Relaxed point defects in Rb2Sn2O3 (I213)

Each is one defect in a periodic cell, named by the atoms that it adds and removes. Nearby atoms may have rearranged, and its site needn't be the most stable one. Unless it was free, the lattice is the bulk crystal's, which may come from another functional.

Sn in place of one O atom (O23Rb16Sn17, charge -2), loosely relaxed in r2SCAN+rVV10:
56
Lattice="-8.5728 -8.5728 0 -8.5728 0 -8.5728 0 -8.5728 -8.5728" pbc="T T T"
Sn -17.078 -17.055 -17.074
Rb -15.046 -15.032 -15.013
Rb -10.679 -10.669 -14.993
O -8.595 -8.567 -15.005
Sn -8.648 -12.748 -12.979
Sn -8.513 -8.644 -12.941
O -6.464 -8.548 -12.854
O -12.726 -10.662 -12.836
O -8.602 -10.7 -12.793
O -10.688 -12.861 -12.732
Sn -12.739 -12.688 -12.724
Sn -12.809 -8.617 -12.689
Rb -10.638 -15.052 -10.797
Rb -6.429 -10.676 -10.766
O -4.14 -8.604 -10.804
Rb -6.268 -6.474 -10.829
O -12.923 -12.887 -10.708
Rb -10.679 -6.404 -10.651
Rb -14.8 -10.71 -10.564
Rb -10.655 -10.691 -10.635
O -12.71 -8.546 -10.632
O -8.253 -6.168 -8.908
Sn -8.348 -8.334 -8.827
Sn -12.733 -13.077 -8.697
O -10.681 -12.895 -8.693
Sn -4.266 -8.564 -8.745
O -10.723 -4.185 -8.717
O -8.539 -14.994 -8.64
O -6.275 -8.665 -8.586
O -15.029 -8.598 -8.575
Sn -12.951 -8.42 -8.587
O -4.138 -6.526 -8.561
Sn -8.633 -12.953 -8.462
O -12.962 -6.349 -8.541
Sn -8.634 -4.219 -8.535
Rb -11.063 -11.233 -6.462
Rb -6.451 -6.467 -6.476
O -8.604 -4.182 -6.458
O -8.576 -12.926 -6.409
Rb -6.441 -10.674 -6.371
Sn -9.46 -8.535 -6.354
Rb -2.092 -6.477 -6.448
Rb -11.09 -5.868 -6.443
Rb -6.483 -2.1 -6.427
O -4.378 -2.195 -4.366
O -6.237 -8.524 -4.299
Sn -0.056 -4.352 -4.333
Sn -4.38 -0.119 -4.283
O -2.148 -4.373 -4.188
Sn -4.216 -4.246 -4.177
O -8.216 -10.999 -3.904
Sn -8.288 -8.839 -3.946
O -4.447 -4.276 -2.168
Rb -2.11 -2.159 -2.239
Rb -6.407 -6.454 -2.12
Sn -4.221 -4.297 -0.154

Sn in place of one O atom (O23Rb16Sn17, charge +1, atomic moments summing to 0.6 μB), loosely relaxed in r2SCAN+rVV10:
56
Lattice="-8.5728 -8.5728 0 -8.5728 0 -8.5728 0 -8.5728 -8.5728" pbc="T T T"
Sn -17.037 -17.059 -17.075
Rb -15.026 -15 -15.029
Rb -10.637 -10.663 -14.992
O -8.615 -8.6 -15.048
O -12.786 -10.536 -12.97
Sn -8.406 -8.635 -12.994
O -6.346 -8.502 -12.985
Sn -8.614 -12.704 -12.889
O -8.452 -10.675 -12.758
O -10.657 -12.727 -12.716
Sn -12.696 -12.532 -12.709
Rb -6.025 -6.212 -11.139
Rb -10.687 -14.93 -10.721
O -12.89 -12.585 -10.679
Rb -6.285 -10.876 -10.746
Rb -15.026 -10.653 -10.692
Rb -10.644 -10.592 -10.652
O -4.276 -8.621 -10.749
O -12.817 -8.519 -10.691
Rb -10.696 -6.487 -10.663
Sn -7.831 -8.276 -9.395
Sn -12.748 -12.916 -8.669
Sn -4.178 -8.429 -8.717
O -4.311 -6.384 -8.695
O -8.583 -15.01 -8.63
O -10.694 -12.818 -8.613
O -14.988 -8.623 -8.558
Sn -12.938 -8.491 -8.635
Sn -12.726 -4.421 -8.628
Sn -8.657 -12.956 -8.457
O -10.655 -4.322 -8.546
O -12.858 -6.45 -8.411
Sn -8.65 -4.614 -8.365
O -6.17 -8.7 -8.311
O -8.718 -6.753 -8.091
Sn -9.465 -8.579 -7.215
O -8.588 -12.887 -6.399
Rb -6.423 -10.733 -6.398
Rb -2.108 -6.468 -6.449
Rb -6.335 -6.45 -6.405
O -8.549 -4.255 -6.376
Rb -6.437 -2.151 -6.442
Rb -10.977 -11.156 -6.301
Rb -11.044 -6.049 -6.16
Sn -8.664 -12.782 -4.358
Sn -8.55 -8.675 -4.281
O -6.5 -8.526 -4.288
O -4.343 -2.289 -4.27
O -8.673 -10.713 -4.232
Sn -4.416 -8.531 -4.162
O -2.127 -4.468 -4.189
Sn -4.325 -0.229 -4.217
Sn -4.187 -4.342 -4.108
Rb -6.444 -6.453 -2.073
O -4.304 -4.405 -2.08
Rb -2.149 -2.233 -2.1

Sn in place of one O atom (O23Rb16Sn17, charge +3, atomic moments summing to 0.6 μB), loosely relaxed in r2SCAN+rVV10:
56
Lattice="-8.5728 -8.5728 0 -8.5728 0 -8.5728 0 -8.5728 -8.5728" pbc="T T T"
Sn -17.001 -17.009 -17.095
O -8.639 -8.593 -15.063
Rb -15.064 -15.029 -14.979
Rb -10.794 -10.689 -15.02
O -8.455 -11.002 -13.219
Sn -8.482 -8.919 -13.052
O -10.747 -12.961 -12.939
O -12.894 -10.737 -12.889
O -6.47 -8.616 -12.898
Sn -12.813 -12.774 -12.739
Sn -12.885 -8.708 -12.692
Sn -4.448 -8.599 -12.583
Rb -6.38 -10.992 -10.963
Rb -10.747 -10.877 -10.81
Rb -10.853 -6.4 -10.842
Rb -6.383 -6.302 -10.771
O -12.864 -12.88 -10.697
O -12.745 -8.671 -10.668
Rb -10.757 -15.011 -10.608
Rb -14.916 -10.773 -10.599
O -4.618 -8.66 -10.522
Sn -8.423 -8.726 -9.423
O -8.918 -6.718 -8.807
Sn -12.694 -12.934 -8.654
Sn -12.932 -8.441 -8.651
Sn -12.783 -4.339 -8.666
O -8.509 -14.957 -8.604
O -10.662 -12.786 -8.568
O -14.974 -8.648 -8.595
O -12.94 -6.379 -8.602
Sn -8.619 -12.91 -8.455
Sn -4.552 -8.426 -8.525
O -4.218 -6.424 -8.478
Sn -8.742 -4.595 -8.435
O -10.715 -4.252 -8.422
O -6.769 -8.204 -8.144
Sn -8.426 -7.523 -6.89
O -8.516 -5.356 -6.471
Rb -6.283 -2.115 -6.492
O -8.474 -12.786 -6.407
Rb -10.654 -10.668 -6.417
Rb -6.401 -10.709 -6.38
Rb -1.992 -6.391 -6.394
Rb -11.31 -6.347 -6.33
Rb -5.702 -6.171 -6.085
Sn -8.558 -12.656 -4.366
Sn -8.72 -4.444 -4.428
O -8.522 -10.577 -4.279
O -4.123 -2.012 -4.287
O -6.379 -8.421 -4.249
O -1.997 -4.24 -4.206
Sn -4.01 -4.039 -4.149
Sn -8.365 -8.614 -3.952
Rb -6.337 -6.347 -2.084
O -4.2 -4.205 -2.121
Rb -2.136 -2.087 -2.028

Sn in place of one O atom (O23Rb16Sn17, charge -1, atomic moments summing to 0.6 μB), relaxed in r2SCAN+rVV10:
56
Lattice="-8.5728 -8.5728 0 -8.5728 0 -8.5728 0 -8.5728 -8.5728" pbc="T T T"
Sn -17.073 -17.054 -17.068
Rb -15.047 -15.021 -15.003
Rb -10.674 -10.685 -14.999
O -8.602 -8.571 -15.005
Sn -8.652 -12.763 -12.97
Sn -8.511 -8.657 -12.946
O -12.741 -10.663 -12.847
O -8.587 -10.719 -12.816
Sn -4.391 -8.684 -12.849
O -6.465 -8.544 -12.849
O -10.692 -12.876 -12.745
Sn -12.743 -12.69 -12.728
Sn -12.801 -8.618 -12.685
Rb -10.646 -15.046 -10.778
Rb -6.411 -10.695 -10.777
O -4.149 -8.597 -10.801
Rb -6.285 -6.45 -10.833
O -12.921 -12.885 -10.713
Rb -10.656 -10.698 -10.655
Rb -10.691 -6.406 -10.668
Rb -14.819 -10.727 -10.564
O -12.716 -8.554 -10.633
Sn -8.319 -8.369 -8.898
O -8.318 -6.258 -8.876
Sn -12.736 -13.063 -8.699
O -10.685 -12.877 -8.684
Sn -4.263 -8.552 -8.749
O -10.713 -4.199 -8.688
O -8.536 -14.989 -8.619
O -6.277 -8.664 -8.584
O -15.026 -8.607 -8.574
Sn -12.957 -8.429 -8.591
O -4.163 -6.513 -8.558
Sn -8.639 -12.949 -8.469
O -12.955 -6.356 -8.533
Sn -8.64 -4.28 -8.516
Rb -11.074 -11.192 -6.476
Rb -6.418 -6.485 -6.479
O -8.603 -4.284 -6.451
O -8.581 -12.842 -6.417
Rb -6.412 -10.663 -6.369
Sn -9.42 -8.546 -6.362
Rb -2.091 -6.464 -6.445
Rb -11.111 -5.907 -6.429
Rb -6.483 -2.119 -6.432
Sn -0.064 -4.295 -4.35
O -4.365 -2.186 -4.369
O -6.233 -8.503 -4.303
O -2.141 -4.348 -4.208
Sn -4.209 -4.234 -4.175
O -8.275 -10.909 -3.947
Sn -8.248 -8.8 -3.881
O -4.41 -4.274 -2.161
Rb -2.118 -2.148 -2.221
Rb -6.391 -6.435 -2.102
Sn -4.21 -4.307 -0.145

Sn in place of one Rb atom (O24Rb15Sn17, charge +1), loosely relaxed in r2SCAN+rVV10:
56
Lattice="-8.5728 -8.5728 0 -8.5728 0 -8.5728 0 -8.5728 -8.5728" pbc="T T T"
Sn -17.074 -17.001 -17.059
Sn -15.525 -14.99 -15.217
Rb -10.8 -10.741 -15.008
O -8.361 -8.098 -14.975
Sn -8.714 -12.694 -12.979
O -8.682 -10.622 -12.976
O -10.746 -12.927 -12.879
O -12.885 -10.745 -12.932
Sn -8.499 -8.595 -12.887
Sn -12.977 -8.705 -12.753
Sn -12.8 -12.795 -12.742
Sn -4.435 -8.625 -12.745
O -6.487 -8.538 -12.721
Rb -10.749 -14.986 -10.735
O -12.863 -12.852 -10.678
Rb -15.002 -10.763 -10.748
Rb -10.756 -10.733 -10.733
Rb -6.443 -10.694 -10.728
O -12.854 -8.657 -10.706
O -4.229 -8.556 -10.699
Rb -10.794 -6.428 -10.698
Rb -6.432 -6.41 -10.673
Sn -13.016 -8.491 -8.671
Sn -4.424 -8.474 -8.661
O -12.926 -6.459 -8.659
Sn -12.852 -4.415 -8.682
Sn -12.759 -12.964 -8.643
O -15.089 -8.708 -8.635
O -6.472 -8.63 -8.575
O -8.619 -6.418 -8.634
O -8.171 -14.913 -8.512
O -10.677 -12.946 -8.507
Sn -8.516 -8.464 -8.47
O -4.325 -6.426 -8.496
Sn -8.754 -4.378 -8.468
O -10.805 -4.236 -8.529
Sn -8.667 -12.859 -8.431
O -8.373 -13.251 -6.368
Rb -10.765 -10.69 -6.401
Rb -6.425 -10.732 -6.419
O -8.677 -8.567 -6.424
Rb -10.809 -6.434 -6.449
Rb -6.495 -6.434 -6.437
Rb -2.263 -6.438 -6.391
O -8.55 -4.285 -6.432
Rb -6.449 -2.114 -6.401
O -8.557 -10.791 -4.36
Sn -8.487 -8.728 -4.396
O -2.167 -4.338 -4.357
O -4.304 -2.11 -4.354
O -6.447 -8.549 -4.319
Sn -0.126 -4.248 -4.299
Sn -4.226 -4.157 -4.2
Rb -6.383 -6.436 -2.253
O -4.35 -4.24 -2.159
Rb -2.204 -2.151 -2.152

One O vacancy (O47Rb32Sn32, charge +1, atomic moments summing to 0.5 μB), relaxed in r2SCAN+rVV10:
111
Lattice="8.5728 8.5728 -8.5728 8.5728 8.5728 8.5728 8.5728 -8.5728 -8.5728" pbc="T T T"
O 17.095 0 -15.004
Rb 19.275 2.134 -15
O 15.009 4.244 -12.856
O 12.88 0 -10.751
O 12.804 -4.274 -10.722
Rb 10.724 2.136 -10.717
Rb 14.995 2.145 -10.72
O 12.799 4.284 -10.725
O 21.373 4.288 -10.71
Rb 23.57 6.427 -10.714
Sn 12.752 0.093 -8.693
Sn 12.948 4.175 -8.683
O 10.711 -0.06 -8.591
O 17.143 2.14 -8.627
O 14.997 4.329 -8.586
O 10.722 8.525 -8.574
Sn 8.484 -4.38 -8.48
Sn 8.67 0.098 -8.478
O 12.853 2.134 -8.537
Sn 8.481 4.18 -8.474
Sn 17.038 4.178 -8.499
O 19.279 8.513 -8.491
Sn 17.283 8.664 -8.219
Rb 6.468 -6.406 -6.429
O 8.637 -4.279 -6.432
Rb 6.444 -2.148 -6.425
Rb 10.712 -2.133 -6.422
Rb 15.004 -2.134 -6.414
O 8.528 -0.001 -6.431
O 17.089 0 -6.432
Rb 6.443 2.149 -6.433
Rb 10.712 2.132 -6.437
Rb 15.002 2.134 -6.445
O 8.637 4.277 -6.425
O 17.196 4.305 -6.447
Rb 14.893 6.336 -6.446
Rb 19.407 6.291 -6.445
Rb 6.468 6.407 -6.428
Rb 10.702 6.438 -6.431
Sn 17.281 8.482 -4.643
Sn 8.48 -4.182 -4.384
Sn 8.673 -0.099 -4.385
Sn 8.482 4.379 -4.378
Sn 17.035 4.411 -4.413
O 21.433 6.429 -4.354
Sn 8.678 8.469 -4.384
O 19.277 8.634 -4.372
O 12.854 -2.135 -4.323
O 10.714 0.059 -4.271
O 6.436 4.23 -4.277
O 15.004 4.248 -4.299
O 12.849 6.414 -4.335
O 17.114 6.493 -4.349
O 10.725 8.622 -4.289
O 14.995 12.816 -4.279
Sn 4.395 -4.178 -4.195
Sn 12.947 -4.176 -4.18
O 8.575 -2.138 -4.222
Sn 4.188 -0.094 -4.19
Sn 12.755 -0.095 -4.166
Sn 4.398 4.375 -4.192
Sn 12.948 4.371 -4.18
O 8.579 6.424 -4.233
Sn 12.763 8.46 -4.189
Sn 21.351 8.465 -4.216
Rb 14.997 6.424 -2.158
Rb 19.274 6.451 -2.174
Rb 2.152 -2.128 -2.148
Rb 6.418 -2.148 -2.148
Rb 10.726 -2.136 -2.142
O 4.352 0.007 -2.142
O 12.883 -0.003 -2.107
Rb 2.147 2.142 -2.143
Rb 6.424 2.148 -2.129
Rb 10.706 2.121 -2.113
Rb 15.004 2.151 -2.138
O 12.804 4.274 -2.138
Rb 6.429 6.422 -2.149
Rb 10.72 6.432 -2.143
O 12.925 8.565 -2.145
Rb 10.725 10.702 -2.138
Rb 14.991 10.72 -2.138
Sn 4.187 0.113 -0.099
Sn 12.781 0.107 -0.069
O 17.151 2.149 -0.053
Sn 4.377 4.202 -0.108
Sn 12.972 4.196 -0.096
Sn 12.759 8.667 -0.097
O 17.147 10.71 -0.063
Sn 12.968 12.752 -0.095
O 4.275 2.159 0.047
O 6.434 4.326 0.01
O 15.011 4.345 -0.012
O 10.715 8.52 -0.002
O 12.866 10.711 0.048
O 15.01 12.903 -0.006
Sn 0.104 0.104 0.093
O 8.541 2.08 0.062
O 12.864 2.143 0.066
Sn 8.465 4.163 0.126
Sn 8.671 8.667 0.093
Rb 10.713 10.698 2.125
Rb 6.32 2.236 2.154
Rb 10.835 2.281 2.158
O 8.626 4.267 2.161
Rb 10.714 6.449 2.16
Sn 8.464 4.394 4.211
O 12.866 6.436 4.238
Sn 8.673 8.478 4.189
O 8.573 6.432 4.339
O 10.717 8.629 4.284
